Relaxed structures: Ba3NiN2O

One point defect at a time was put into Ba3NiN2O: O vacancy; Ba vacancy (6-fold site); Ba interstitial. The perfect cell has 28 atoms. Its lattice was held, and the atoms relaxed.

Ba3NiN2O (P4/mmm), spin-polarized, relaxed in r2SCAN+rVV10:
{"group": "P4/mmm", "cell": {"a": 4.028, "c": 9.115}, "sites": [["Ba", "1a", 0, 0, 0], ["Ba", "2h", 0.5, 0.5, 0.2944], ["N", "2g", 0, 0, 0.3094], ["Ni", "1b", 0, 0, 0.5], ["O", "1c", 0.5, 0.5, 0]]}

A neutral O vacancy in Ba3NiN2O (P4/mmm), 28-atom cell, spin-polarized, relaxed in r2SCAN:
{"group": "I4/mmm", "cell": {"a": 8.102, "c": 18.293}, "sites": [["Ba", "4e", 0, 0, 0.1548], ["Ba", "4e", 0, 0, 0.3497], ["Ba", "8g", 0, 0.5, 0.1477], ["Ba", "8h", 0.2388, 0.2388, 0.5], ["N", "16m", 0.2496, 0.2496, 0.1542], ["Ni", "8f", 0.25, 0.25, 0.25], ["O", "2b", 0, 0, 0.5], ["O", "4c", 0, 0.5, 0]]}

A neutral O vacancy in Ba3NiN2O (P4/mmm), 28-atom cell, spin-polarized, relaxed in PBEsol:
{"group": "I4/mmm", "cell": {"a": 7.985, "c": 18.137}, "sites": [["Ba", "4e", 0, 0, 0.1502], ["Ba", "4e", 0, 0, 0.3447], ["Ba", "8g", 0, 0.5, 0.1477], ["Ba", "8h", 0.2392, 0.2392, 0], ["N", "16m", 0.2496, 0.2496, 0.3464], ["Ni", "8f", 0.25, 0.25, 0.25], ["O", "2a", 0, 0, 0], ["O", "4c", 0, 0.5, 0]]}

A neutral O vacancy in Ba3NiN2O (P4/mmm), 28-atom cell, spin-polarized, relaxed in r2SCAN+rVV10:
{"group": "I4/mmm", "cell": {"a": 8.055, "c": 18.231}, "sites": [["Ba", "4e", 0, 0, 0.1502], ["Ba", "4e", 0, 0, 0.345], ["Ba", "8g", 0, 0.5, 0.1479], ["Ba", "8h", 0.2393, 0.2393, 0], ["N", "16m", 0.2495, 0.2495, 0.3459], ["Ni", "8f", 0.25, 0.25, 0.25], ["O", "2a", 0, 0, 0], ["O", "4c", 0, 0.5, 0]]}

A neutral Ba vacancy (6-fold site) in Ba3NiN2O (P4/mmm), 28-atom cell, spin-polarized, relaxed in r2SCAN:
{"group": "I4/mmm", "cell": {"a": 8.102, "c": 18.293}, "sites": [["Ba", "2b", 0, 0, 0.5], ["Ba", "4c", 0, 0.5, 0], ["Ba", "16m", 0.2435, 0.2435, 0.1398], ["N", "4e", 0, 0, 0.163], ["N", "4e", 0, 0, 0.3473], ["N", "8g", 0, 0.5, 0.1557], ["Ni", "4d", 0, 0.5, 0.25], ["Ni", "4e", 0, 0, 0.2551], ["O", "8h", 0.2316, 0.2316, 0.5]]}

A neutral Ba vacancy (6-fold site) in Ba3NiN2O (P4/mmm), 28-atom cell, spin-polarized, relaxed in PBEsol:
{"group": "I4/mmm", "cell": {"a": 7.985, "c": 18.137}, "sites": [["Ba", "2b", 0, 0, 0.5], ["Ba", "4c", 0, 0.5, 0], ["Ba", "16m", 0.2436, 0.2436, 0.14], ["N", "4e", 0, 0, 0.1621], ["N", "4e", 0, 0, 0.3479], ["N", "8g", 0, 0.5, 0.1554], ["Ni", "4d", 0, 0.5, 0.25], ["Ni", "4e", 0, 0, 0.2549], ["O", "8h", 0.2323, 0.2323, 0.5]]}

A neutral Ba vacancy (6-fold site) in Ba3NiN2O (P4/mmm), 28-atom cell, spin-polarized, relaxed in r2SCAN+rVV10:
{"group": "I4/mmm", "cell": {"a": 8.055, "c": 18.231}, "sites": [["Ba", "2b", 0, 0, 0.5], ["Ba", "4c", 0, 0.5, 0], ["Ba", "16m", 0.2435, 0.2435, 0.1399], ["N", "4e", 0, 0, 0.1627], ["N", "4e", 0, 0, 0.3473], ["N", "8g", 0, 0.5, 0.1555], ["Ni", "4d", 0, 0.5, 0.25], ["Ni", "4e", 0, 0, 0.2549], ["O", "8h", 0.232, 0.232, 0.5]]}

A neutral Ba interstitial in Ba3NiN2O (P4/mmm), 28-atom cell, spin-polarized, relaxed in r2SCAN:
29
Lattice="0 8.1018 0 -8.1018 0 0 4.0509 4.0509 9.1464" pbc="T T T"
Ba -3.968 0.09 0.13
O -2.001 1.995 0.136
O -1.942 6.055 0.066
Ba -4.089 4.143 0.32
Ba -6.389 6.414 2.288
Ba -6.14 1.989 2.611
Ba -1.936 6.141 2.64
Ba -1.77 2.096 2.674
N -3.974 3.571 2.836
N 0.186 4.188 2.831
N -4.16 7.876 2.825
N -0.104 8.08 2.831
Ni -3.911 2.7 4.573
Ni 0.212 4.227 4.573
Ba -4.711 5.197 4.573
Ni -0.064 8.074 4.573
Ni -4.025 8.209 4.573
N -3.974 3.571 6.31
N 0.186 4.188 6.315
N -4.16 7.876 6.321
N -0.104 8.08 6.315
Ba -1.936 6.141 6.506
Ba 1.962 10.091 6.536
Ba -1.77 10.198 6.473
Ba 1.713 6.414 6.859
Ba -4.089 4.143 8.826
Ba -3.968 8.192 9.017
O -2.001 10.096 9.01
O -1.942 6.055 9.08

A neutral Ba interstitial in Ba3NiN2O (P4/mmm), 28-atom cell, spin-polarized, relaxed in PBEsol:
29
Lattice="0 7.9845 0 -7.9845 0 0 3.9923 3.9923 9.0683" pbc="T T T"
Ba -3.931 0.085 0.108
O -2.012 1.933 0.147
O -1.91 5.931 0.057
Ba -4.053 4.082 0.297
Ba -6.293 6.328 2.255
Ba -6.056 1.969 2.604
Ba -1.917 6.019 2.62
Ba -1.754 2.045 2.66
N -3.919 3.527 2.8
N 0.212 4.141 2.79
N -4.035 7.767 2.81
N -0.114 7.947 2.792
Ni -3.836 2.744 4.534
Ni 0.248 4.191 4.534
Ba -4.651 5.185 4.534
Ni -0.068 7.927 4.534
Ni -3.964 8.146 4.534
N -3.919 3.527 6.268
N 0.212 4.141 6.278
N -4.035 7.767 6.258
N -0.114 7.947 6.277
Ba -1.917 6.019 6.448
Ba -1.754 10.03 6.408
Ba 1.928 9.954 6.465
Ba 1.692 6.328 6.813
Ba -4.053 4.082 8.772
O -2.012 9.917 8.922
O -1.91 5.931 9.011
Ba -3.931 8.069 8.961

A neutral Ba interstitial in Ba3NiN2O (P4/mmm), 28-atom cell, spin-polarized, relaxed in r2SCAN+rVV10:
29
Lattice="0 8.0553 0 -8.0553 0 0 4.0276 4.0276 9.1154" pbc="T T T"
Ba -3.942 0.073 0.123
O -1.928 6.011 0.067
O -1.974 1.986 0.161
Ba -4.064 4.116 0.305
Ba -6.353 6.374 2.25
Ba -6.101 1.973 2.604
Ba -1.94 6.079 2.641
Ba -1.764 2.074 2.682
N -3.949 3.581 2.823
N 0.194 4.165 2.818
N -4.138 7.843 2.812
N -0.106 8.023 2.819
Ni -3.887 2.724 4.558
Ni 0.215 4.204 4.558
Ba -4.72 5.201 4.558
Ni -0.059 8.009 4.558
Ni -4 8.18 4.558
N -3.949 3.581 6.293
N 0.194 4.165 6.297
N -4.138 7.843 6.303
N -0.106 8.023 6.297
Ba -1.764 10.129 6.434
Ba -1.94 6.079 6.475
Ba 1.954 10.029 6.511
Ba 1.702 6.374 6.865
Ba -4.064 4.116 8.811
O -1.928 6.011 9.048
Ba -3.942 8.128 8.993
O -1.974 10.042 8.955
